Relaxed structures from a DFT study of the (22-49)[1-100] symmetric tilt grain boundary in hcp Ru

They can include metastable forms and reference structures, such as a clean host or a free molecule. Learned potentials proposed many of the starting structures, and made any amorphous part.

One form of the boundary (Ru124), relaxed in r2SCAN:
124
Lattice="4.6836 0 0 -2.3418 14.8574 0 0 0 24.6727" pbc="T T T"
Ru 1.966 10.224 0.149
Ru 0.377 6.783 0.298
Ru 1.973 3.372 0.469
Ru -1.922 14.774 0.704
Ru -0.408 11.319 0.918
Ru 2.734 7.905 1.135
Ru -0.384 4.463 1.289
Ru 2.734 1.005 1.496
Ru 1.966 12.445 1.707
Ru 0.414 8.987 1.881
Ru 1.917 5.587 2.012
Ru 0.455 2.139 2.141
Ru -0.386 13.533 2.54
Ru 2.709 10.123 2.724
Ru -0.357 6.687 2.869
Ru 2.679 3.287 3.009
Ru 1.954 14.688 3.171
Ru 0.433 11.157 3.312
Ru 1.923 7.823 3.725
Ru 0.419 4.438 3.856
Ru 2.023 0.922 4.065
Ru 2.426 12.401 4.328
Ru 2.744 5.47 4.438
Ru -0.409 8.831 4.353
Ru 4.307 2.075 4.47
Ru 1.941 3.117 5.615
Ru 0.385 6.532 5.609
Ru 2.023 9.834 5.594
Ru -0.435 11.121 5.55
Ru -1.971 14.6 5.617
Ru 0.379 13.585 6.021
Ru 4.277 2.093 6.752
Ru 2.732 5.504 6.787
Ru -0.378 8.943 6.866
Ru 2.629 12.409 7.008
Ru 1.963 1.006 7.218
Ru 0.408 4.464 7.375
Ru 1.931 7.865 7.506
Ru 0.429 11.271 7.841
Ru 1.912 14.702 8.035
Ru 2.67 3.33 8.22
Ru -0.371 6.731 8.342
Ru 2.707 10.154 8.514
Ru -0.406 13.589 8.724
Ru 0.433 2.172 9.089
Ru 1.907 5.638 9.21
Ru 0.42 9.042 9.334
Ru 1.954 12.48 9.54
Ru 2.721 1.065 9.766
Ru -0.391 4.516 9.939
Ru 2.73 7.949 10.082
Ru -0.406 11.376 10.299
Ru -1.945 14.825 10.549
Ru 1.956 3.421 10.761
Ru 0.374 6.84 10.921
Ru 1.961 10.267 11.072
Ru 0.381 13.708 11.273
Ru 4.283 2.301 11.516
Ru 2.74 5.749 11.701
Ru -0.402 9.159 11.85
Ru -1.947 12.609 12.055
Ru 1.952 1.2 12.318
Ru 0.375 4.633 12.486
Ru 1.965 8.074 12.634
Ru 0.369 11.485 12.805
Ru 4.264 0.083 13.04
Ru 2.75 3.539 13.254
Ru -0.392 6.952 13.471
Ru 2.725 10.394 13.626
Ru -0.392 13.852 13.832
Ru 0.376 2.412 14.043
Ru 1.927 5.87 14.218
Ru 0.425 9.27 14.348
Ru 1.887 12.719 14.478
Ru 2.728 1.324 14.877
Ru -0.368 4.734 15.061
Ru 2.699 8.17 15.205
Ru -0.337 11.571 15.345
Ru 0.388 0.169 15.507
Ru 1.909 3.7 15.649
Ru 0.419 7.034 16.061
Ru 1.923 10.419 16.192
Ru 0.319 13.935 16.401
Ru -0.085 2.456 16.664
Ru 2.751 6.026 16.69
Ru -0.402 9.387 16.774
Ru -1.965 12.783 16.807
Ru 2.776 3.736 17.887
Ru 0.319 5.023 17.93
Ru 1.956 8.326 17.945
Ru 4.312 0.257 17.953
Ru 0.401 11.74 17.952
Ru 1.963 1.272 18.357
Ru -0.39 9.353 19.124
Ru -1.935 12.764 19.088
Ru 2.72 5.915 19.202
Ru -0.288 2.448 19.345
Ru 0.379 13.851 19.554
Ru 1.934 10.393 19.711
Ru 0.411 6.992 19.842
Ru 1.913 3.586 20.177
Ru 0.43 0.155 20.371
Ru -0.328 11.528 20.556
Ru 2.713 8.127 20.679
Ru -0.366 4.703 20.85
Ru 2.747 1.268 21.06
Ru 1.909 12.685 21.425
Ru 0.434 9.22 21.546
Ru 1.922 5.815 21.67
Ru 0.388 2.377 21.877
Ru -0.379 13.792 22.102
Ru 2.733 10.341 22.275
Ru -0.388 6.908 22.418
Ru 2.748 3.481 22.635
Ru 4.286 0.033 22.885
Ru 0.386 11.436 23.097
Ru 1.968 8.017 23.257
Ru 0.381 4.59 23.409
Ru 1.961 1.149 23.609
Ru -1.941 12.556 23.852
Ru -0.398 9.108 24.037
Ru 2.744 5.698 24.186
Ru 4.289 2.248 24.391
Ru 0.39 13.657 24.654

One form of the boundary (Ru122), relaxed in r2SCAN:
122
Lattice="4.6836 0 0 -2.3418 14.8574 0 0 0 24.2572" pbc="T T T"
Ru -0.862 11.959 0.106
Ru 0.733 8.529 0.286
Ru 3.845 5.108 0.437
Ru 0.706 1.662 0.659
Ru 1.513 13.064 0.857
Ru 3.063 9.628 1.113
Ru 1.497 6.223 1.269
Ru 3.08 2.769 1.415
Ru -0.867 14.167 1.623
Ru 0.702 10.729 1.863
Ru -0.806 7.316 2.023
Ru 0.698 3.883 2.165
Ru 3.846 0.43 2.437
Ru -1.609 11.83 2.663
Ru 1.482 8.422 2.866
Ru 3.091 5.001 2.961
Ru 1.521 1.54 3.135
Ru 0.671 12.97 3.299
Ru -0.82 9.541 3.702
Ru 0.73 6.113 3.88
Ru 3.818 2.684 3.968
Ru -1.556 14.074 4.16
Ru 1.504 10.691 4.339
Ru 3.051 7.156 4.423
Ru 1.548 3.704 4.53
Ru 3.043 0.407 4.988
Ru -0.895 11.727 5.3
Ru 0.696 1.387 5.583
Ru 3.561 4.9 5.556
Ru 1.166 8.404 5.559
Ru 1.49 12.936 5.67
Ru -0.69 7.159 6.711
Ru 3.211 2.44 6.799
Ru 0.767 3.71 6.759
Ru 0.852 10.617 6.837
Ru -0.779 14.041 6.847
Ru 1.639 6.15 7.22
Ru -1.494 9.598 7.388
Ru 1.625 12.988 7.974
Ru 0.856 1.552 8.062
Ru 3.882 5.025 8.196
Ru 0.874 8.445 8.271
Ru -0.744 11.884 8.444
Ru 3.157 0.474 8.681
Ru 1.673 3.878 9.026
Ru 3.148 7.344 9.091
Ru 1.637 10.747 9.286
Ru -1.46 14.185 9.491
Ru 3.945 2.768 9.688
Ru 0.848 6.216 9.859
Ru -0.721 9.645 10.02
Ru 0.795 13.07 10.343
Ru 1.661 1.667 10.513
Ru 3.195 5.116 10.696
Ru 1.609 8.526 10.837
Ru -1.496 11.965 11.024
Ru 3.966 0.558 11.225
Ru 0.835 4.01 11.477
Ru -0.711 7.442 11.629
Ru 0.827 10.841 11.803
Ru -0.733 14.301 12.033
Ru 3.204 2.899 12.234
Ru 1.609 6.329 12.415
Ru -1.503 9.749 12.566
Ru 1.635 13.195 12.788
Ru 0.829 1.793 12.985
Ru -0.721 5.229 13.242
Ru 0.845 8.635 13.398
Ru -0.738 12.089 13.544
Ru 3.209 0.69 13.752
Ru 1.64 4.128 13.992
Ru 3.148 7.542 14.151
Ru 1.644 10.975 14.293
Ru -1.504 14.428 14.566
Ru 3.951 3.027 14.792
Ru 0.859 6.435 14.995
Ru -0.749 9.857 15.09
Ru 0.821 13.318 15.263
Ru 1.671 1.887 15.428
Ru 3.162 5.316 15.831
Ru 1.612 8.744 16.009
Ru -1.476 12.173 16.096
Ru 3.898 0.783 16.289
Ru 0.838 4.167 16.468
Ru -0.709 7.702 16.551
Ru 0.794 11.153 16.659
Ru -0.701 14.45 17.117
Ru 3.237 3.13 17.429
Ru 1.176 6.453 17.687
Ru -1.219 9.958 17.685
Ru 1.645 13.471 17.711
Ru 0.852 1.921 17.798
Ru 3.032 7.698 18.84
Ru 1.575 11.148 18.887
Ru -0.869 12.417 18.928
Ru 3.121 0.817 18.976
Ru 1.49 4.24 18.965
Ru 0.703 8.707 19.348
Ru 3.836 5.259 19.516
Ru 0.717 1.869 20.102
Ru 1.486 13.306 20.19
Ru -1.54 9.832 20.325
Ru 1.467 6.413 20.4
Ru 3.086 2.973 20.572
Ru -0.815 14.384 20.809
Ru -0.806 7.514 21.22
Ru 0.669 10.98 21.154
Ru 0.705 4.11 21.415
Ru 3.802 0.672 21.62
Ru -1.603 12.089 21.816
Ru 1.494 8.642 21.988
Ru 3.063 5.212 22.148
Ru 1.547 1.787 22.471
Ru 0.681 13.19 22.641
Ru -0.853 9.742 22.825
Ru 0.733 6.331 22.966
Ru 3.838 2.892 23.153
Ru -1.624 14.3 23.353
Ru 1.507 10.847 23.605
Ru 3.053 7.416 23.757
Ru 1.515 4.016 23.932
Ru 3.075 0.556 24.161

One form of the boundary (Ru124), relaxed in r2SCAN:
124
Lattice="4.6836 0 0 -2.3418 14.8574 0 0 0 24.7038" pbc="T T T"
Ru 0.381 12.474 0.078
Ru 1.933 9.039 0.315
Ru 0.409 5.638 0.411
Ru 1.886 2.163 0.539
Ru -1.958 13.592 0.886
Ru -0.391 10.149 1.078
Ru 2.698 6.722 1.271
Ru -0.352 3.315 1.409
Ru 0.406 14.696 1.594
Ru 1.925 11.267 1.84
Ru 0.386 7.839 2.102
Ru 1.922 4.431 2.216
Ru 0.367 0.984 2.431
Ru -0.363 12.404 2.62
Ru -0.414 5.483 2.831
Ru 2.739 8.898 2.842
Ru 2.737 2.077 2.884
Ru 1.968 13.523 3.506
Ru 0.349 10.104 3.634
Ru 1.94 6.491 3.948
Ru 0.401 3.125 4.017
Ru -0.368 14.575 4.025
Ru 2.764 11.103 4.222
Ru -0.487 7.869 4.738
Ru 2.729 2.07 5.164
Ru -0.381 5.405 5.217
Ru 1.854 8.806 5.294
Ru 0.016 12.39 5.285
Ru 0.333 0.92 5.564
Ru 1.923 4.429 5.802
Ru -0.314 9.848 6.549
Ru 1.915 11.158 6.453
Ru 0.408 14.685 6.469
Ru -0.331 3.256 6.646
Ru 2.701 6.727 6.744
Ru -1.924 13.556 7.109
Ru 1.899 2.147 7.498
Ru 0.419 5.602 7.617
Ru 1.967 9.023 7.814
Ru 0.362 12.457 7.955
Ru 4.306 1.018 8.152
Ru 2.74 4.486 8.346
Ru -0.377 7.931 8.496
Ru 2.788 11.335 8.764
Ru -0.403 14.776 8.933
Ru 0.381 3.396 9.164
Ru 1.971 6.793 9.329
Ru 0.382 10.225 9.466
Ru 1.963 13.657 9.653
Ru 2.75 2.257 9.918
Ru -0.394 5.707 10.125
Ru 2.774 9.113 10.3
Ru -0.374 12.561 10.464
Ru 0.4 1.148 10.69
Ru 1.963 4.598 10.902
Ru 0.389 8.018 11.048
Ru 1.972 11.433 11.216
Ru 2.757 0.056 11.439
Ru -0.389 3.488 11.683
Ru 2.74 6.907 11.887
Ru -0.365 10.347 12.027
Ru -1.943 13.788 12.199
Ru 1.961 2.383 12.43
Ru 0.409 5.818 12.667
Ru 1.933 9.219 12.763
Ru 0.456 12.695 12.891
Ru 4.3 1.265 13.237
Ru 2.733 4.709 13.43
Ru -0.356 8.136 13.623
Ru 2.694 11.542 13.76
Ru 1.936 0.162 13.946
Ru 0.417 3.59 14.191
Ru 1.956 7.019 14.454
Ru 0.42 10.426 14.568
Ru 1.975 13.873 14.783
Ru 2.705 2.453 14.972
Ru -0.397 5.959 15.193
Ru 2.756 9.374 15.183
Ru -0.395 12.781 15.236
Ru 0.374 1.334 15.858
Ru 1.993 4.753 15.986
Ru 0.401 8.366 16.3
Ru 2.71 0.282 16.377
Ru 1.941 11.733 16.369
Ru -0.422 3.755 16.574
Ru 2.829 6.989 17.09
Ru -0.387 12.787 17.516
Ru 2.325 2.468 17.636
Ru 0.488 6.052 17.645
Ru 2.722 9.452 17.569
Ru 2.008 13.938 17.916
Ru 0.419 10.429 18.154
Ru 1.933 0.172 18.82
Ru 0.426 3.699 18.804
Ru 2.655 5.01 18.901
Ru 2.672 11.601 18.998
Ru -0.359 8.13 19.096
Ru 4.266 1.302 19.461
Ru 0.443 12.711 19.849
Ru 1.923 9.255 19.969
Ru 0.375 5.834 20.166
Ru 1.98 2.401 20.307
Ru -1.964 13.84 20.504
Ru -0.398 10.372 20.698
Ru 2.719 6.927 20.848
Ru -0.446 3.522 21.115
Ru 2.744 0.081 21.285
Ru 1.961 11.461 21.516
Ru 0.371 8.064 21.68
Ru 1.96 4.632 21.818
Ru 0.379 1.201 22.004
Ru -0.408 12.601 22.269
Ru 2.736 9.151 22.477
Ru -0.433 5.744 22.652
Ru 2.716 2.297 22.816
Ru 1.942 13.71 23.042
Ru 0.379 10.259 23.254
Ru 1.953 6.839 23.4
Ru 0.37 3.424 23.568
Ru -0.415 14.801 23.791
Ru 2.731 11.369 24.035
Ru -0.398 7.951 24.239
Ru 2.707 4.51 24.378
Ru 4.285 1.069 24.551

The cleaved cell (Ru124, net moment 1.9 μB), relaxed in r2SCAN:
124
Lattice="4.6836 0 0 -2.3418 14.8574 0 0 0 37.6727" pbc="T T F"
Ru 1.924 12.228 6.283
Ru -0.376 11.215 6.941
Ru -1.96 14.561 7.185
Ru 1.946 3.155 7.414
Ru 1.947 10.064 7.717
Ru 0.36 13.513 7.835
Ru 4.307 2.068 8.076
Ru 2.708 5.465 8.339
Ru -0.373 9.005 8.438
Ru -1.936 12.374 8.635
Ru 1.977 0.987 8.775
Ru 0.355 4.409 8.973
Ru 1.967 7.84 9.137
Ru 0.394 11.28 9.35
Ru 1.942 14.722 9.58
Ru 2.752 3.282 9.79
Ru -0.357 6.755 9.901
Ru 2.734 10.137 10.146
Ru -0.38 13.612 10.347
Ru 0.393 2.2 10.52
Ru 1.934 5.613 10.734
Ru 0.405 9.042 10.893
Ru 1.952 12.478 11.123
Ru 2.724 1.076 11.33
Ru -0.385 4.514 11.509
Ru 2.739 7.939 11.67
Ru -0.387 11.38 11.882
Ru -1.942 14.831 12.106
Ru 1.947 3.407 12.297
Ru 0.389 6.837 12.467
Ru 1.958 10.251 12.643
Ru 0.387 13.718 12.86
Ru 4.297 2.309 13.053
Ru 2.744 5.74 13.261
Ru -0.394 9.161 13.431
Ru -1.939 12.617 13.632
Ru 1.953 1.2 13.866
Ru 0.39 4.63 14.039
Ru 1.97 8.067 14.201
Ru 0.374 11.49 14.384
Ru 4.275 0.097 14.609
Ru 2.754 3.538 14.802
Ru -0.385 6.949 15.03
Ru 2.729 10.397 15.199
Ru -0.388 13.853 15.401
Ru 0.382 2.408 15.59
Ru 1.938 5.859 15.771
Ru 0.433 9.268 15.914
Ru 1.894 12.724 16.045
Ru 2.731 1.32 16.426
Ru -0.365 4.727 16.613
Ru 2.703 8.165 16.772
Ru -0.333 11.576 16.921
Ru 0.394 0.181 17.073
Ru 1.915 3.694 17.2
Ru 0.421 7.027 17.616
Ru 1.928 10.421 17.76
Ru 0.322 13.935 17.96
Ru -0.081 2.463 18.231
Ru 2.756 6.027 18.252
Ru -0.397 9.388 18.336
Ru -1.964 12.792 18.376
Ru 2.765 3.729 19.446
Ru 4.309 0.262 19.518
Ru 0.309 5.011 19.509
Ru 1.961 8.324 19.507
Ru 0.403 11.75 19.52
Ru 1.961 1.266 19.929
Ru -0.382 9.359 20.68
Ru -1.928 12.778 20.658
Ru 2.724 5.913 20.762
Ru -0.282 2.461 20.904
Ru 0.386 13.856 21.135
Ru 1.94 10.399 21.273
Ru 0.414 6.99 21.41
Ru 1.916 3.589 21.747
Ru 0.434 0.167 21.933
Ru -0.322 11.534 22.12
Ru 2.718 8.132 22.22
Ru -0.365 4.704 22.414
Ru 2.75 1.277 22.626
Ru 1.92 12.691 23.001
Ru 0.438 9.226 23.098
Ru 1.929 5.815 23.232
Ru 0.393 2.38 23.449
Ru -0.374 13.79 23.678
Ru 2.738 10.347 23.827
Ru -0.384 6.915 23.974
Ru 2.752 3.488 24.198
Ru 4.293 0.045 24.443
Ru 0.386 11.441 24.659
Ru 1.965 8.02 24.805
Ru 0.394 4.576 24.985
Ru 1.963 1.136 25.195
Ru -1.939 12.572 25.44
Ru -0.392 9.116 25.57
Ru 2.743 5.703 25.735
Ru 4.304 2.252 25.971
Ru 0.402 13.659 26.216
Ru 1.966 10.233 26.376
Ru 0.394 6.774 26.527
Ru 1.965 3.367 26.732
Ru -1.932 14.776 26.948
Ru -0.404 11.33 27.167
Ru 2.727 7.919 27.325
Ru -0.384 4.457 27.499
Ru 2.746 1.017 27.719
Ru 1.984 12.482 27.987
Ru 0.413 8.999 28.088
Ru 1.961 5.579 28.292
Ru 0.415 2.135 28.487
Ru -0.375 13.588 28.729
Ru 2.681 10.145 28.906
Ru -0.403 6.669 29.026
Ru 2.727 3.284 29.272
Ru 1.97 14.717 29.409
Ru 0.358 11.176 29.565
Ru 1.977 7.801 29.847
Ru 0.396 4.361 29.991
Ru 1.987 0.951 30.13
Ru -0.384 8.847 30.458
Ru 2.718 5.497 30.723
Ru 4.28 2.004 30.847
Ru 0.433 6.5 31.39

The cleaved cell (Ru124, net moment 0.1 μB), relaxed in r2SCAN:
124
Lattice="4.6836 0 0 -2.3418 14.8574 0 0 0 37.6727" pbc="T T F"
Ru 4.256 2.016 6.914
Ru 2.731 5.463 7.09
Ru -0.404 8.895 7.276
Ru 2.712 12.346 7.452
Ru 1.967 1 7.615
Ru 0.362 4.385 7.812
Ru 1.959 7.822 7.978
Ru 0.35 11.255 8.169
Ru 1.943 14.723 8.319
Ru 2.715 3.315 8.492
Ru -0.383 6.743 8.677
Ru 2.694 10.176 8.835
Ru -0.388 13.623 9.014
Ru 0.39 2.172 9.27
Ru 1.935 5.612 9.469
Ru 0.386 9.041 9.65
Ru 1.932 12.481 9.829
Ru 2.719 1.056 10.04
Ru -0.401 4.501 10.251
Ru 2.723 7.939 10.43
Ru -0.413 11.379 10.612
Ru -1.956 14.826 10.837
Ru 1.942 3.405 11.045
Ru 0.374 6.826 11.227
Ru 1.948 10.261 11.384
Ru 0.368 13.704 11.563
Ru 4.28 2.286 11.784
Ru 2.729 5.738 12.012
Ru -0.41 9.156 12.178
Ru -1.955 12.607 12.346
Ru 1.942 1.184 12.589
Ru 0.375 4.607 12.768
Ru 1.951 8.056 12.94
Ru 0.366 11.479 13.109
Ru 4.256 0.077 13.326
Ru 2.74 3.523 13.543
Ru -0.402 6.946 13.777
Ru 2.719 10.389 13.936
Ru -0.4 13.849 14.127
Ru 0.37 2.411 14.335
Ru 1.922 5.854 14.518
Ru 0.417 9.264 14.659
Ru 1.884 12.722 14.77
Ru 2.717 1.318 15.16
Ru -0.381 4.727 15.35
Ru 2.696 8.164 15.523
Ru -0.346 11.573 15.649
Ru 0.383 0.171 15.803
Ru 1.899 3.681 15.953
Ru 0.409 7.021 16.346
Ru 1.919 10.418 16.488
Ru 0.317 13.929 16.683
Ru -0.137 2.46 16.938
Ru 2.736 6 16.987
Ru -0.403 9.384 17.077
Ru -1.975 12.784 17.104
Ru 4.304 0.261 18.246
Ru 2.748 3.737 18.212
Ru 0.298 5.009 18.234
Ru 1.956 8.324 18.247
Ru 0.397 11.746 18.249
Ru 1.958 1.262 18.564
Ru -0.388 9.365 19.423
Ru -1.93 12.783 19.387
Ru 2.727 5.94 19.5
Ru -0.264 2.468 19.621
Ru 0.38 13.866 19.853
Ru 1.939 10.405 20.005
Ru 0.411 6.997 20.142
Ru 1.912 3.614 20.507
Ru 0.436 0.175 20.656
Ru -0.325 11.54 20.85
Ru 2.713 8.136 20.974
Ru -0.367 4.709 21.163
Ru 2.747 1.28 21.356
Ru 1.915 12.701 21.724
Ru 0.437 9.233 21.843
Ru 1.926 5.822 21.979
Ru 0.388 2.389 22.18
Ru -0.377 13.807 22.395
Ru 2.737 10.355 22.57
Ru -0.384 6.921 22.722
Ru 2.749 3.502 22.947
Ru 4.297 0.066 23.157
Ru 0.383 11.46 23.378
Ru 1.973 8.032 23.543
Ru 0.394 4.598 23.719
Ru 1.955 1.168 23.909
Ru -1.93 12.581 24.145
Ru -0.391 9.126 24.325
Ru 2.747 5.703 24.492
Ru 4.297 2.269 24.711
Ru 0.4 13.673 24.924
Ru 1.964 10.231 25.113
Ru 0.397 6.798 25.283
Ru 1.954 3.373 25.47
Ru -1.938 14.8 25.671
Ru -0.383 11.338 25.893
Ru 2.738 7.911 26.08
Ru -0.383 4.478 26.248
Ru 2.737 1.038 26.445
Ru 1.968 12.464 26.648
Ru 0.404 9.012 26.844
Ru 1.954 5.585 27.025
Ru 0.401 2.153 27.225
Ru -0.385 13.569 27.424
Ru 2.744 10.119 27.631
Ru -0.391 6.691 27.803
Ru 2.748 3.259 27.991
Ru 1.955 14.685 28.199
Ru 0.41 11.232 28.401
Ru 1.979 7.828 28.641
Ru 0.374 4.388 28.805
Ru 1.976 0.955 28.997
Ru -1.951 12.379 29.199
Ru -0.376 8.923 29.352
Ru 2.716 5.467 29.469
Ru 4.316 2.042 29.676
Ru 0.382 13.45 29.857
Ru 1.994 10.058 30.059
Ru 0.391 6.545 30.191
Ru 1.957 3.115 30.372
Ru -1.93 14.537 30.578
Ru -0.405 11.068 30.759
